Relaxed structures: Pnma GdGaO3(001) on I4/mcm BaTe2(101)

2 cells of GdGaO3(001) on 2 of BaTe2(101), with [010] along [010]; the film is strained by +3.9% and −4.9% in the plane and +0.8% along its normal. The learned potential PET-MAD placed the film on the substrate, for up to three pairs of terminations. DFT then relaxed up to 6 Å on each side of the interface, with the rest of the substrate held and the rest of the film rigid, and the same atoms of each slab alone.

The interface (16 Ba, 28 Ga, 28 Gd, 84 O and 32 Te atoms), relaxed in r2SCAN+rVV10:
188
Lattice="3.8305 6.1039 0 -9.7266 6.1039 0 0 0 53.76" pbc="T T F"
Te -2.625 5.856 6.764
Te -5.573 11.96 6.764
Ba -2.439 2.072 7.493
Ba -5.387 8.176 7.493
Te -5.016 4.545 7.912
Te 1.762 4.545 7.912
Te -0.224 3.308 9.758
Te -3.172 9.412 9.758
Ba -9.409 5.922 10.231
Ba -2.631 5.922 10.231
Te -6.034 6.913 10.874
Te 0.745 6.913 10.874
Te -3.098 3.11 12.464
Te -6.047 9.214 12.464
Ba -6.488 4.071 13.098
Ba 0.291 4.071 13.098
Te -8.828 6.705 13.732
Te -2.049 6.705 13.732
Te -4.148 5.691 15.269
Te 2.631 5.691 15.269
Ba -3.54 2.221 15.903
Ba -6.488 8.325 15.903
Te -0.15 3.183 16.537
Te -3.098 9.287 16.537
Te -6.929 5.514 18.075
Te -0.15 5.514 18.075
Ba -0.592 0.371 18.709
Ba -3.54 6.475 18.709
Te -2.931 3.005 19.343
Te -5.879 9.109 19.343
Te -7.979 8.095 20.88
Te -1.2 8.095 20.88
Ba -7.37 4.625 21.514
Ba -0.592 4.625 21.514
Te -3.981 5.587 22.148
Te 2.798 5.587 22.148
Te -1.076 1.783 23.714
Te -4.102 7.848 23.817
Ba -4.404 2.776 24.318
Ba -7.473 8.937 24.281
Te 0.058 5.479 24.856
Te -7.015 5.64 25.488
Te -1.882 4.122 26.372
Te -5.14 10.052 26.635
Ba -4.04 6.681 27.241
Ba 2.382 6.671 27.182
Te -7.586 7.661 27.623
Te -0.676 8.55 27.693
O 0.833 5.408 29.208
O -1.209 1.928 29.346
O -6.084 5.074 29.317
O -3.95 8.177 29.384
O 1.393 2.714 29.624
Gd -1.188 4.236 29.595
O -3.232 5.525 29.578
Ga -4.636 4.174 30.045
Gd -4.216 10.359 30.053
Ga 2.04 4.367 30.191
O -6.152 11.592 30.22
Ga 0.31 1.264 30.285
Ga -2.596 7.241 30.333
Gd 0.613 7.409 30.297
Gd -5.581 6.955 30.516
O -1.334 8.585 30.792
O -1.141 5.945 31.212
O -2.591 3.439 31.258
O -7.697 6.541 31.254
O -5.996 9.03 31.317
O -5.075 5.003 31.835
O 1.406 4.46 31.947
O -0.198 1.793 32.005
O -3.573 7.377 31.957
O -3.682 10.069 32.269
O 1.152 7.033 32.421
Ga -1.796 2.566 32.841
Gd -3.001 5.313 32.776
Gd -7.853 8.467 32.779
Ga -6.801 5.584 32.909
Ga 0.027 5.574 32.865
Ga -4.837 8.693 32.902
Gd 3.078 5.816 33.021
Gd -1.783 8.877 33.025
O -5.969 7.218 33.379
O -1.067 4.181 33.459
O -3.544 3.187 33.932
O -1.247 6.824 33.926
O -8.391 6.183 33.955
O -6.081 9.878 33.955
O -1.099 1.62 34.534
O -5.98 4.682 34.5
O 1.22 5.303 34.527
O -3.681 8.374 34.513
O 1.332 2.665 34.994
O -3.531 5.717 34.994
Ga 2.479 4.066 35.549
Ga -2.384 7.118 35.549
Gd 0.647 7.347 35.475
Gd -4.217 10.399 35.475
Ga 0.565 1.013 35.55
Gd -0.55 3.836 35.63
Ga -4.298 4.065 35.55
Gd -5.413 6.888 35.63
O -1.236 8.518 36.108
O -6.099 11.57 36.108
O -2.61 3.421 36.586
O -1.056 5.852 36.582
O -7.474 6.473 36.586
O -5.919 8.904 36.582
O -0.179 1.895 37.181
O 1.377 4.327 37.187
O -5.042 4.947 37.181
O -3.486 7.379 37.187
O 1.194 6.992 37.66
O -3.669 10.044 37.66
Gd -2.981 5.362 38.139
Gd -7.844 8.414 38.139
Ga -1.867 2.539 38.218
Ga -6.73 5.591 38.218
Ga 0.049 5.59 38.217
Ga -4.815 8.643 38.217
Gd 3.078 5.822 38.292
Gd -1.785 8.874 38.292
O -1.1 4.191 38.775
O -5.963 7.243 38.775
O -1.28 6.856 39.245
O -6.144 9.908 39.245
O -3.554 3.183 39.251
O -8.417 6.235 39.251
O -1.123 1.656 39.848
O -5.986 4.708 39.848
O 1.152 5.331 39.853
O -3.712 8.383 39.853
O 1.332 2.665 40.324
O -3.531 5.717 40.324
Gd 0.647 7.347 40.805
Gd -4.217 10.399 40.805
Ga 0.565 1.013 40.88
Ga -4.298 4.065 40.88
Ga 2.479 4.066 40.879
Ga -2.384 7.118 40.879
Gd -0.55 3.836 40.96
Gd -5.413 6.888 40.96
O -1.236 8.518 41.438
O -6.099 11.57 41.438
O -2.61 3.421 41.916
O -1.056 5.852 41.911
O -7.474 6.473 41.916
O -5.919 8.904 41.911
O -0.147 1.93 42.489
O 1.35 4.301 42.49
O -5.01 4.982 42.489
O -3.513 7.353 42.49
O 1.229 6.976 42.943
O -3.635 10.027 42.943
Gd -2.951 5.342 43.403
Gd -7.814 8.394 43.403
Ga -1.821 2.497 43.527
Ga -6.685 5.549 43.527
Ga 0.103 5.562 43.523
Ga -4.761 8.614 43.523
Gd 3.098 5.797 43.689
Gd -1.765 8.849 43.689
O -1.086 4.17 44.079
O -5.949 7.222 44.079
O -3.502 3.179 44.478
O -8.365 6.231 44.478
O -1.25 6.774 44.474
O -6.113 9.826 44.474
O -1.021 1.61 45.114
O -5.884 4.662 45.114
O 1.242 5.231 45.111
O -3.621 8.283 45.111
O 1.326 2.66 46.125
O -3.538 5.712 46.125
Ga -3.978 3.852 46.209
Gd -0.586 3.861 46.195
Ga -8.842 6.904 46.209
Gd -5.449 6.913 46.195
Ga -2.052 6.912 46.212
Gd 0.841 7.219 46.177
Ga -6.915 9.963 46.212
Gd -4.022 10.271 46.177
O -1.309 8.563 46.687
O -6.172 11.615 46.687
O -2.458 3.108 47.043
O -0.718 5.872 47.046
O -7.321 6.16 47.043
O -5.581 8.924 47.046

The strained slab of Pnma GdGaO3(001) alone (28 Ga, 28 Gd and 84 O atoms), relaxed in r2SCAN+rVV10:
140
Lattice="3.8305 6.1039 0 -9.7266 6.1039 0 0 0 32" pbc="T T F"
O -1.475 2.181 7.078
O -6.339 5.233 7.078
O 0.534 5.382 7.078
O -4.33 8.434 7.078
O 1.479 2.558 7.404
O -3.384 5.61 7.404
Gd -1.476 4.412 7.573
Gd -6.339 7.464 7.573
Ga -0.047 1.451 7.953
Ga 1.812 4.413 7.954
Ga -4.91 4.503 7.952
O 3.407 5.602 7.992
Ga -3.051 7.465 7.953
O -1.456 8.654 7.991
Gd 0.471 7.444 8.089
Gd -4.392 10.496 8.089
O -2.746 3.464 9.155
O -1.174 5.969 9.155
O -7.609 6.516 9.155
O -6.037 9.021 9.155
O -0.249 1.839 9.746
O 1.375 4.427 9.746
O -5.112 4.89 9.745
O -3.488 7.479 9.746
O 1.129 7.032 10.149
O -3.735 10.084 10.149
Gd -3.018 5.381 10.609
Gd -7.882 8.433 10.609
Ga -1.869 2.575 10.683
Ga -6.732 5.627 10.683
Ga 0.007 5.567 10.687
Ga -4.856 8.619 10.687
Gd 3.056 5.822 10.836
Gd -1.807 8.874 10.836
O -1.11 4.182 11.291
O -5.973 7.234 11.291
O -3.56 3.158 11.77
O -8.424 6.21 11.77
O -1.25 6.836 11.768
O -6.113 9.888 11.768
O -1.123 1.612 12.317
O -5.986 4.664 12.317
O 1.199 5.314 12.318
O -3.664 8.367 12.318
O 1.317 2.665 12.816
O -3.546 5.717 12.816
Gd 0.632 7.347 13.297
Gd -4.232 10.399 13.297
Ga 0.55 1.013 13.372
Ga -4.313 4.065 13.372
Ga 2.464 4.066 13.371
Ga -2.399 7.118 13.371
Gd -0.565 3.836 13.452
Gd -5.428 6.888 13.452
O -1.251 8.518 13.93
O -6.114 11.57 13.93
O -2.625 3.42 14.408
O -1.071 5.852 14.403
O -7.489 6.472 14.408
O -5.934 8.903 14.403
O -0.194 1.894 15.003
O 1.362 4.326 15.008
O -5.057 4.946 15.003
O -3.501 7.378 15.008
O 1.179 6.992 15.482
O -3.684 10.044 15.482
Ga -1.882 2.538 16.039
Gd -2.996 5.362 15.961
Ga -6.745 5.59 16.039
Ga 0.034 5.59 16.039
Gd -7.859 8.414 15.961
Ga -4.83 8.642 16.039
Gd 3.063 5.821 16.114
Gd -1.8 8.873 16.114
O -1.115 4.19 16.596
O -5.978 7.242 16.596
O -3.569 3.182 17.073
O -8.432 6.234 17.073
O -1.295 6.856 17.067
O -6.158 9.908 17.067
O -1.137 1.656 17.67
O -6.001 4.708 17.67
O 1.137 5.33 17.675
O -3.727 8.382 17.675
O 1.317 2.665 18.145
O -3.546 5.717 18.145
Gd 0.632 7.347 18.627
Gd -4.232 10.399 18.627
Ga 0.55 1.013 18.702
Ga -4.313 4.065 18.702
Ga 2.464 4.066 18.701
Ga -2.399 7.118 18.701
Gd -0.565 3.836 18.782
Gd -5.428 6.888 18.782
O -1.251 8.518 19.259
O -6.114 11.57 19.259
O -2.625 3.42 19.738
O -1.071 5.852 19.733
O -7.489 6.472 19.738
O -5.934 8.903 19.733
O -0.162 1.929 20.31
O 1.335 4.3 20.312
O -5.026 4.981 20.31
O -3.528 7.352 20.312
O 1.214 6.975 20.765
O -3.65 10.027 20.765
Gd -2.966 5.341 21.224
Gd -7.83 8.393 21.224
Ga -1.836 2.497 21.349
Ga -6.7 5.548 21.349
Ga 0.088 5.561 21.345
Ga -4.776 8.613 21.345
Gd 3.083 5.796 21.511
Gd -1.78 8.848 21.511
O -1.101 4.169 21.901
O -5.964 7.221 21.901
O -3.517 3.179 22.3
O -8.38 6.231 22.3
O -1.265 6.774 22.296
O -6.128 9.826 22.296
O -1.036 1.61 22.936
O -5.899 4.662 22.936
O 1.227 5.23 22.932
O -3.636 8.282 22.932
O 1.31 2.659 23.947
O -3.553 5.711 23.947
Ga -3.993 3.851 24.031
Gd -0.601 3.861 24.017
Ga -8.857 6.903 24.031
Gd -5.464 6.913 24.017
Ga -2.067 6.911 24.034
Gd 0.826 7.219 23.999
Ga -6.93 9.963 24.034
Gd -4.037 10.271 23.999
O -1.324 8.563 24.509
O -6.187 11.615 24.509
O -2.473 3.108 24.865
O -0.733 5.871 24.868
O -7.336 6.16 24.865
O -5.596 8.923 24.868
